Relaxed structures from a DFT study of interstitial F at the threading screw (c-type) dislocation in GaN (P63mc)

They can include metastable forms and reference structures, such as a clean host or a free molecule. Learned potentials proposed many of the starting structures, and made any amorphous part.

The defect in the dipole's cell (FGa336N336, charge -1), relaxed in r2SCAN:
673
Lattice="17.5781 -19.2567 2.5678 20.6375 19.2567 -2.5087 0 0 10.3674" pbc="T T T"
N 15.358 13.327 -1.378
N 16.957 10.547 -1.332
N 23.309 10.57 -1.309
N 24.896 13.331 -1.295
N 20.133 10.559 -1.242
N 18.537 13.321 -1.181
N 21.72 13.327 -1.16
N 23.299 16.092 -0.988
Ga 13.751 8.702 -0.91
Ga 26.52 8.732 -0.903
N 20.122 16.082 -0.94
Ga 15.333 11.474 -0.793
Ga 15.346 5.953 -0.654
Ga 24.914 5.999 -0.7
Ga 16.937 8.713 -0.68
Ga 23.324 8.734 -0.677
Ga 24.923 11.478 -0.738
Ga 20.131 8.722 -0.6
Ga 18.528 11.467 -0.615
Ga 21.726 11.473 -0.598
Ga 16.919 14.22 -0.563
Ga 18.54 5.968 -0.51
Ga 21.731 5.98 -0.521
Ga 20.122 14.212 -0.455
Ga 23.321 14.22 -0.509
Ga 23.327 3.242 -0.363
Ga 16.956 3.215 -0.325
Ga 20.145 3.226 -0.283
N 4.255 3.237 -0.246
Ga 18.52 16.952 -0.232
Ga 21.71 16.961 -0.22
Ga 12.203 0.463 0.024
Ga 15.388 0.468 -0.005
Ga 18.57 0.47 0.005
Ga 21.74 0.482 0.01
N 32.786 3.181 0.016
N 7.501 3.226 0.064
N 9.271 0.387 0.237
Ga 2.639 2.286 0.236
Ga 23.411 -2.265 0.391
Ga 5.834 2.284 0.358
Ga 34.45 2.261 0.391
Ga 13.829 -2.282 0.483
N 9.055 5.943 0.51
N 31.234 5.981 0.454
N 29.579 3.25 0.597
Ga 26.698 -2.075 0.659
Ga 31.173 2.167 0.653
N 10.621 8.693 0.705
N 29.657 8.739 0.72
Ga 24.998 -4.981 0.797
N 8.952 -3.144 0.775
N 10.744 3.212 0.814
Ga 32.856 5.002 0.827
N 7.432 -5.922 0.914
Ga 12.245 -5.022 0.907
Ga 10.638 -2.243 0.938
Ga 9.056 2.384 0.877
Ga 7.397 5.028 0.88
N 28.06 5.983 0.901
N 12.224 5.942 0.978
N 13.795 8.694 1.046
Ga 10.651 -7.768 1.135
Ga 26.558 -7.795 1.096
N 26.481 8.741 1.053
Ga 28.126 -5.025 1.2
N 31.296 -3.091 1.192
N 28.368 0.65 1.221
Ga 8.987 7.773 1.159
N 15.384 11.455 1.162
N 24.896 11.501 1.217
N 5.819 -3.164 1.315
N 26.439 3.245 1.292
Ga 29.71 5.029 1.279
N 15.373 5.921 1.302
N 24.881 5.984 1.254
N 16.961 8.696 1.275
N 23.303 8.735 1.277
N 18.548 11.472 1.339
Ga 9.065 -4.984 1.359
N 13.802 3.137 1.442
Ga 10.586 5.022 1.397
N 18.549 5.938 1.445
N 21.726 5.95 1.434
N 20.134 8.712 1.354
N 21.719 11.487 1.355
N 16.967 14.234 1.392
N 23.307 14.254 1.446
Ga 7.477 -7.769 1.49
Ga 29.739 -7.788 1.456
N 34.51 -3.159 1.537
Ga 12.165 7.785 1.544
Ga 28.113 7.809 1.524
N 20.133 14.239 1.498
Ga 29.526 -2.133 1.575
N 16.972 3.167 1.632
N 23.326 3.175 1.595
Ga 31.293 -4.986 1.689
N 28.021 -0.604 1.72
N 7.173 -0.373 1.664
N 20.15 3.18 1.673
Ga 13.756 10.535 1.655
Ga 26.521 10.569 1.706
N 18.544 16.996 1.724
N 21.715 17.001 1.735
Ga 5.877 -5.032 1.782
N 4.183 -0.393 1.808
Ga 28.051 2.329 1.776
Ga 26.508 5.088 1.785
Ga 15.347 7.784 1.844
Ga 24.92 7.824 1.833
Ga 15.35 13.275 1.849
Ga 7.402 -2.254 1.889
N 1.064 -0.413 1.856
N 36.167 -0.419 1.922
N 33.092 -0.345 1.88
N 24.967 0.361 1.948
Ga 13.754 5.028 1.873
Ga 16.942 10.537 1.896
Ga 23.327 10.566 1.921
Ga 24.927 13.319 1.934
N 12.253 0.29 1.979
N 15.413 0.395 1.951
N 18.583 0.418 1.962
N 21.759 0.418 1.968
Ga 18.541 7.795 1.997
Ga 21.735 7.806 1.993
Ga 20.134 10.551 1.987
Ga 18.532 13.294 2.046
Ga 12.233 2.22 2.058
Ga 16.951 5.043 2.098
Ga 23.337 5.052 2.064
Ga 21.728 13.305 2.07
Ga 4.255 -2.282 2.189
Ga 32.882 -2.256 2.157
F 30.47 -0.327 2.185
Ga 24.943 2.277 2.242
N 2.632 2.35 2.193
Ga 20.145 5.051 2.156
Ga 23.323 16.056 2.239
N 15.401 -16.03 2.312
N 18.618 -16.024 2.256
N 17.012 -2.337 2.281
N 20.196 -2.332 2.266
Ga 8.813 0.342 2.312
Ga 15.383 2.289 2.32
N 5.813 2.378 2.307
Ga 20.124 16.042 2.287
N 13.836 -2.36 2.435
N 23.39 -2.356 2.354
Ga 18.565 2.299 2.395
Ga 21.752 2.302 2.385
N 34.479 2.358 2.358
N 17.004 -13.291 2.505
N 20.214 -13.291 2.516
N 18.606 -5.075 2.49
N 21.797 -5.08 2.547
N 13.788 -13.298 2.65
N 18.607 -10.553 2.611
N 17.007 -7.816 2.633
N 20.206 -7.816 2.625
N 15.416 -5.08 2.586
Ga 2.628 0.461 2.595
Ga 5.731 0.472 2.588
N 31.276 2.443 2.629
N 23.427 -13.298 2.699
N 15.402 -10.555 2.684
N 21.81 -10.562 2.692
N 26.58 -2.586 2.707
Ga 17.006 -0.453 2.702
Ga 23.355 -0.457 2.717
Ga 20.178 -0.45 2.703
Ga 34.643 0.453 2.704
Ga 37.718 0.456 2.676
Ga 17.02 -16.974 2.806
N 13.813 -7.814 2.793
N 23.398 -7.838 2.766
N 24.972 -5.142 2.751
Ga 26.462 -0.672 2.827
Ga 13.849 -0.459 2.756
N 8.97 2.267 2.833
N 7.426 5.056 2.833
N 32.859 5.12 2.786
N 25.015 -10.567 2.927
N 12.203 -10.533 2.902
N 12.232 -5.09 2.859
N 10.681 -2.421 2.898
Ga 31.847 0.686 2.892
Ga 18.611 -3.204 2.982
Ga 21.787 -3.202 3.024
Ga 4.212 3.211 2.981
Ga 15.416 -14.229 3.125
Ga 18.609 -14.224 3.064
N 10.61 -7.768 3.092
N 26.598 -7.827 3.052
Ga 15.444 -3.21 3.069
Ga 10.724 -0.535 3.11
N 9.032 7.761 3.117
Ga 21.796 -14.224 3.153
Ga 17.015 -11.474 3.239
Ga 20.198 -11.473 3.246
Ga 17.024 -5.963 3.208
Ga 20.199 -5.96 3.192
N 28.207 -5.111 3.163
Ga 24.934 -3.28 3.226
Ga 32.909 3.267 3.22
N 29.637 5.025 3.244
Ga 15.428 -8.723 3.342
Ga 18.609 -8.717 3.262
Ga 21.786 -8.725 3.334
Ga 23.364 -5.986 3.327
N 9.011 -4.99 3.321
Ga 7.384 3.177 3.277
Ga 13.824 -11.475 3.382
Ga 23.383 -11.476 3.412
N 29.789 -7.814 3.413
N 7.432 -7.75 3.447
Ga 13.853 -5.974 3.384
Ga 12.304 -3.24 3.365
N 10.631 4.968 3.359
N 29.85 -2.425 3.515
N 12.206 7.749 3.502
N 28.068 7.799 3.482
Ga 12.239 -8.703 3.565
Ga 24.969 -8.726 3.551
Ga 26.548 -5.974 3.619
N 31.399 -5.066 3.639
N 13.793 10.524 3.611
Ga 10.651 -11.464 3.667
Ga 10.656 -5.933 3.723
N 5.844 -4.979 3.74
Ga 28.145 -3.276 3.74
N 27.929 2.246 3.735
N 26.453 5.055 3.74
Ga 8.983 5.923 3.735
Ga 31.283 5.949 3.682
N 26.487 10.568 3.662
N 7.432 -2.172 3.848
Ga 29.632 3.177 3.819
N 13.799 4.985 3.831
N 15.378 7.763 3.8
N 24.891 7.812 3.787
N 15.374 13.304 3.803
Ga 9.063 -8.692 3.892
Ga 28.15 -8.721 3.879
N 18.551 7.783 3.95
N 21.722 7.798 3.946
Ga 10.574 8.696 3.933
Ga 29.7 8.721 3.948
N 16.963 10.539 3.85
N 20.135 10.557 3.941
N 23.309 10.569 3.875
N 24.896 13.331 3.889
Ga 29.744 -5.98 4.042
Ga 9.083 -3.165 3.98
N 12.246 2.176 4.004
Ga 10.571 3.138 4.007
N 23.302 5.038 4.018
N 18.542 13.318 4.001
N 21.719 13.328 4.024
Ga 7.478 -5.929 4.142
N 4.257 -2.234 4.146
N 32.969 -2.246 4.114
N 16.967 5.013 4.053
N 20.137 5.028 4.11
Ga 28.107 5.965 4.126
Ga 29.854 -0.635 4.186
N 24.859 2.264 4.193
Ga 12.158 5.932 4.206
N 20.115 16.086 4.243
N 23.295 16.093 4.196
N 15.384 2.247 4.274
N 18.557 2.264 4.35
N 21.721 2.271 4.339
Ga 13.751 8.699 4.275
Ga 26.52 8.727 4.281
Ga 31.348 -3.277 4.382
Ga 15.341 11.459 4.393
Ga 24.924 11.476 4.445
Ga 5.899 -3.177 4.54
N 2.661 0.501 4.547
N 5.859 0.534 4.52
Ga 26.483 3.253 4.514
Ga 15.347 5.951 4.53
Ga 24.917 5.991 4.486
Ga 16.94 8.708 4.504
Ga 23.325 8.731 4.508
N 37.701 0.495 4.629
Ga 20.133 8.72 4.584
Ga 18.531 11.464 4.569
Ga 21.727 11.473 4.585
Ga 16.926 14.211 4.62
N 13.778 -0.508 4.712
N 16.976 -0.491 4.657
N 20.153 -0.487 4.658
N 23.303 -0.498 4.671
N 26.402 -0.528 4.749
N 31.422 0.461 4.73
N 34.543 0.489 4.663
Ga 13.747 3.201 4.665
Ga 18.542 5.966 4.674
Ga 21.733 5.977 4.661
Ga 20.122 14.214 4.729
Ga 23.32 14.221 4.675
N 17.027 -16.913 4.765
Ga 34.505 -3.222 4.752
Ga 28.01 0.509 4.791
Ga 23.325 3.235 4.818
N 18.593 -3.23 4.938
Ga 7.515 -0.405 4.904
N 4.258 3.239 4.938
Ga 16.956 3.214 4.858
Ga 20.145 3.224 4.901
N 18.611 -14.173 5.018
N 15.391 -3.232 5.025
N 21.79 -3.234 4.982
Ga 4.27 -0.452 5.044
Ga 18.511 16.953 4.956
Ga 21.704 16.962 4.965
N 15.415 -14.167 5.081
N 21.805 -14.169 5.107
N 20.204 -5.971 5.146
Ga 1.077 -0.464 5.091
N 10.471 -0.407 5.09
Ga 24.873 0.5 5.147
N 17.009 -11.439 5.193
N 20.207 -11.442 5.2
N 18.607 -8.706 5.215
N 17.002 -5.968 5.161
N 24.968 -3.265 5.186
Ga 32.97 -0.527 5.165
Ga 36.124 -0.478 5.168
Ga 12.202 0.463 5.208
Ga 15.387 0.468 5.179
Ga 18.569 0.47 5.19
Ga 21.74 0.476 5.193
N 7.502 3.227 5.248
N 32.84 3.235 5.18
N 13.809 -11.429 5.337
N 15.405 -8.701 5.296
N 21.806 -8.716 5.288
N 13.796 -5.961 5.34
N 23.401 -5.987 5.287
N 12.169 -3.205 5.328
N 23.409 -11.456 5.366
N 9.27 0.387 5.422
Ga 2.643 2.288 5.421
Ga 15.444 -16.042 5.538
Ga 18.618 -16.046 5.484
N 12.199 -8.697 5.522
N 25.008 -8.731 5.508
Ga 17.007 -2.284 5.511
Ga 20.19 -2.282 5.496
Ga 5.835 2.285 5.542
N 10.606 -11.455 5.625
N 26.602 -5.978 5.581
Ga 23.368 -2.274 5.586
Ga 34.479 2.273 5.574
N 31.24 5.972 5.639
Ga 17.02 -13.296 5.735
Ga 20.199 -13.297 5.746
N 10.591 -5.932 5.683
Ga 18.609 -5.036 5.721
N 28.247 -3.22 5.693
Ga 13.826 -2.282 5.668
N 9.056 5.945 5.694
Ga 18.609 -10.544 5.842
N 9.019 -8.694 5.848
N 28.197 -8.736 5.838
Ga 15.426 -5.038 5.817
Ga 21.792 -5.035 5.776
Ga 26.542 -2.304 5.792
Ga 31.285 2.257 5.837
N 29.605 3.209 5.77
Ga 13.843 -13.283 5.876
Ga 23.38 -13.306 5.926
Ga 15.427 -10.541 5.913
Ga 21.792 -10.549 5.923
Ga 17.018 -7.79 5.864
Ga 20.202 -7.79 5.856
N 10.62 8.698 5.889
N 29.656 8.735 5.904
Ga 13.833 -7.79 6.024
Ga 23.383 -7.799 6.001
N 29.796 -5.969 6
Ga 24.961 -5.041 6.004
N 8.951 -3.145 5.959
N 10.744 3.212 5.998
Ga 32.88 5.026 6.031
Ga 12.237 -10.542 6.129
N 7.43 -5.923 6.098
Ga 12.244 -5.022 6.091
Ga 10.637 -2.243 6.122
Ga 9.056 2.384 6.062
Ga 7.398 5.03 6.064
N 28.065 5.968 6.081
Ga 24.978 -10.561 6.155
N 12.224 5.943 6.162
N 13.793 8.697 6.23
N 26.484 8.735 6.236
Ga 10.649 -7.769 6.319
Ga 26.561 -7.796 6.277
N 31.382 -3.171 6.325
Ga 8.987 7.776 6.343
N 15.386 11.45 6.347
Ga 28.141 -5.035 6.387
N 24.897 5.964 6.439
N 24.898 11.499 6.401
Ga 9.064 -4.984 6.543
N 5.817 -3.164 6.499
N 26.483 3.185 6.461
Ga 29.714 5.022 6.454
N 15.373 5.922 6.486
N 16.962 8.694 6.459
N 20.135 8.712 6.537
N 23.309 8.727 6.461
N 18.549 11.469 6.523
N 21.722 11.484 6.539
Ga 29.739 -7.795 6.642
N 13.803 3.138 6.626
Ga 10.586 5.023 6.581
N 18.55 5.938 6.629
N 21.726 5.953 6.616
N 16.971 14.229 6.575
N 23.308 14.253 6.629
Ga 7.476 -7.77 6.673
N 34.513 -3.166 6.714
Ga 29.708 -2.257 6.714
Ga 12.164 7.787 6.728
Ga 28.114 7.8 6.707
N 20.135 14.238 6.682
N 7.169 -0.373 6.849
N 28.27 0.356 6.805
N 16.972 3.168 6.816
N 23.327 3.189 6.775
Ga 13.753 10.539 6.839
Ga 31.317 -5.029 6.881
Ga 28.142 2.302 6.913
N 20.151 3.183 6.857
Ga 26.522 10.565 6.889
N 18.545 16.992 6.909
N 21.716 17 6.919
Ga 5.876 -5.032 6.965
N 1.037 -0.411 7.044
N 4.173 -0.392 6.993
Ga 26.527 5.053 6.962
Ga 15.346 7.785 7.028
Ga 24.928 7.813 7.015
Ga 15.353 13.271 7.036
Ga 7.4 -2.254 7.073
N 32.901 -0.392 7.109
N 36.087 -0.414 7.12
N 29.571 -0.297 7.1
N 15.414 0.396 7.135
N 18.586 0.419 7.145
N 21.768 0.426 7.149
N 24.948 0.424 7.09
Ga 13.754 5.029 7.057
Ga 16.943 10.535 7.082
Ga 23.33 10.562 7.104
Ga 24.928 13.318 7.117
N 12.254 0.291 7.163
Ga 12.233 2.22 7.242
Ga 23.336 5.06 7.249
Ga 18.542 7.795 7.181
Ga 21.735 7.807 7.177
Ga 20.135 10.551 7.171
Ga 18.534 13.292 7.23
Ga 16.951 5.043 7.282
Ga 20.145 5.053 7.34
Ga 21.73 13.303 7.253
N 18.625 -16.02 7.44
Ga 4.252 -2.282 7.374
Ga 32.885 -2.315 7.374
N 2.626 2.35 7.377
Ga 24.943 2.313 7.431
Ga 23.324 16.055 7.423
N 15.42 -16.02 7.494
N 17.015 -2.337 7.465
N 20.205 -2.327 7.452
N 23.407 -2.319 7.544
Ga 8.81 0.342 7.497
Ga 15.384 2.289 7.504
N 34.451 2.344 7.531
N 5.811 2.378 7.491
Ga 20.126 16.041 7.471
N 13.837 -2.361 7.619
Ga 18.567 2.301 7.579
Ga 21.754 2.309 7.568
N 17.011 -13.286 7.689
N 20.218 -13.286 7.7
N 18.611 -5.072 7.675
N 21.807 -5.064 7.73
N 26.637 -2.375 7.75
N 13.801 -13.283 7.834
N 18.611 -10.548 7.795
N 17.011 -7.812 7.817
N 20.211 -7.809 7.809
N 15.418 -5.08 7.77
Ga 26.563 -0.448 7.827
Ga 2.612 0.461 7.778
Ga 5.725 0.472 7.772
N 31.24 2.407 7.814
N 23.429 -13.294 7.883
N 21.816 -10.55 7.878
N 15.407 -10.549 7.868
Ga 13.849 -0.458 7.939
Ga 17.008 -0.452 7.886
Ga 20.185 -0.445 7.887
Ga 23.374 -0.427 7.915
Ga 34.501 0.444 7.888
Ga 31.348 0.522 7.89
Ga 37.671 0.454 7.858
Ga 17.031 -16.971 7.993
N 13.813 -7.814 7.977
N 23.41 -7.807 7.955
N 12.233 -5.09 8.043
N 25.001 -5.054 7.957
N 8.969 2.268 8.017
N 7.425 5.057 8.017
N 32.852 5.074 7.987
N 25.015 -10.561 8.11
N 12.203 -10.534 8.085
N 10.681 -2.422 8.082
Ga 18.613 -14.22 8.249
N 26.595 -7.817 8.232
Ga 18.618 -3.201 8.167
Ga 21.807 -3.187 8.212
Ga 4.208 3.21 8.165
Ga 15.425 -14.222 8.312
Ga 21.798 -14.222 8.338
N 10.61 -7.769 8.276
N 28.189 -5.101 8.333
Ga 15.446 -3.209 8.253
Ga 10.723 -0.535 8.292
N 9.032 7.762 8.301
Ga 17.019 -11.469 8.424
Ga 20.203 -11.467 8.431
Ga 18.614 -8.712 8.446
Ga 17.028 -5.96 8.391
Ga 20.209 -5.951 8.376
Ga 25.011 -3.155 8.414
Ga 32.871 3.189 8.424
N 29.645 5.068 8.411
Ga 15.431 -8.719 8.526
Ga 21.795 -8.709 8.519
Ga 23.387 -5.943 8.517
N 9.011 -4.991 8.504
Ga 12.305 -3.24 8.548
Ga 7.383 3.177 8.46
N 10.63 4.969 8.543
Ga 13.83 -11.466 8.568
Ga 23.384 -11.472 8.596
N 7.433 -7.752 8.631
N 29.785 -7.805 8.598
Ga 13.854 -5.973 8.567
N 29.901 -2.527 8.636
Ga 12.24 -8.703 8.749
Ga 24.97 -8.72 8.736
N 12.207 7.751 8.686
N 28.069 7.81 8.664
Ga 10.651 -11.464 8.85
Ga 26.545 -5.967 8.811
N 31.406 -5.074 8.835
N 27.966 2.368 8.839
N 13.792 10.528 8.794
N 26.487 10.572 8.845
Ga 10.656 -5.934 8.907
N 5.845 -4.98 8.924
Ga 28.15 -3.266 8.895
N 26.455 5.073 8.915
Ga 8.983 5.924 8.918
Ga 31.292 5.959 8.864
N 7.432 -2.173 9.032
Ga 29.65 3.251 9.024
N 13.798 4.986 9.014
N 15.377 7.765 8.983
N 24.89 7.818 8.969
Ga 9.063 -8.695 9.075
Ga 28.148 -8.716 9.065
N 18.548 7.787 9.134
N 21.72 7.801 9.13
Ga 10.574 8.698 9.116
Ga 29.703 8.724 9.131
Ga 29.739 -5.968 9.231
Ga 9.083 -3.166 9.163
N 12.246 2.177 9.187
Ga 10.571 3.138 9.191
N 16.967 5.014 9.236
N 23.299 5.047 9.203
Ga 7.479 -5.931 9.325
N 32.969 -2.276 9.321
N 4.258 -2.234 9.329
Ga 29.667 -0.748 9.251
N 20.135 5.032 9.293
Ga 28.107 5.981 9.312
N 24.871 2.297 9.382
Ga 12.158 5.933 9.389
N 15.384 2.248 9.457
N 18.557 2.266 9.533
N 21.723 2.278 9.521
Ga 31.344 -3.285 9.628
Ga 5.899 -3.178 9.724
N 26.377 -0.435 9.725
N 2.658 0.501 9.729
N 5.858 0.533 9.703
Ga 26.493 3.285 9.705
N 16.977 -0.491 9.84
N 20.154 -0.483 9.84
N 34.521 0.488 9.829
N 37.693 0.494 9.808
Ga 27.969 0.65 9.789
Ga 13.747 3.201 9.848
N 17.014 -16.916 9.949
Ga 34.512 -3.227 9.947
N 13.779 -0.508 9.895
N 23.308 -0.471 9.866
N 31.285 0.372 9.857
N 18.601 -3.228 10.122
Ga 7.515 -0.404 10.087
N 18.608 -14.176 10.203
N 15.394 -3.232 10.209
N 21.811 -3.222 10.167
Ga 4.268 -0.451 10.226
N 15.41 -14.18 10.266
N 21.804 -14.17 10.291
N 17.005 -5.968 10.345
N 20.212 -5.966 10.33
Ga 1.071 -0.462 10.27
Ga 32.908 -0.487 10.279
Ga 36.106 -0.474 10.334
N 10.472 -0.406 10.273
Ga 24.904 0.504 10.332
N 17.008 -11.443 10.377
N 20.209 -11.44 10.384
N 18.609 -8.705 10.399
N 25.071 -3.163 10.371
N 23.409 -11.456 10.549
N 13.806 -11.442 10.523
N 15.405 -8.705 10.48
N 21.814 -8.706 10.472
N 13.798 -5.961 10.523
N 23.424 -5.956 10.469
N 12.17 -3.205 10.511
Ga 15.42 -16.06 10.721
Ga 18.608 -16.05 10.668
N 12.202 -8.696 10.705
N 25.008 -8.731 10.691
Ga 17.011 -2.284 10.694
Ga 20.203 -2.279 10.677
N 10.613 -11.448 10.805
N 26.602 -5.987 10.765
N 28.216 -3.259 10.829
Ga 17.014 -13.303 10.918
Ga 20.197 -13.297 10.929
N 10.593 -5.931 10.866
Ga 18.613 -5.035 10.904
Ga 18.608 -10.545 11.025
N 9.021 -8.692 11.031
N 28.197 -8.733 11.022
Ga 17.019 -7.791 11.048
Ga 20.205 -7.787 11.039
Ga 15.428 -5.037 11
Ga 21.802 -5.027 10.959
Ga 13.833 -13.303 11.061
Ga 23.379 -13.306 11.109
Ga 15.425 -10.548 11.097
Ga 21.794 -10.544 11.105
Ga 13.835 -7.789 11.207
Ga 23.393 -7.781 11.18
N 29.79 -5.962 11.185
Ga 24.977 -10.56 11.339
Ga 12.241 -10.54 11.313
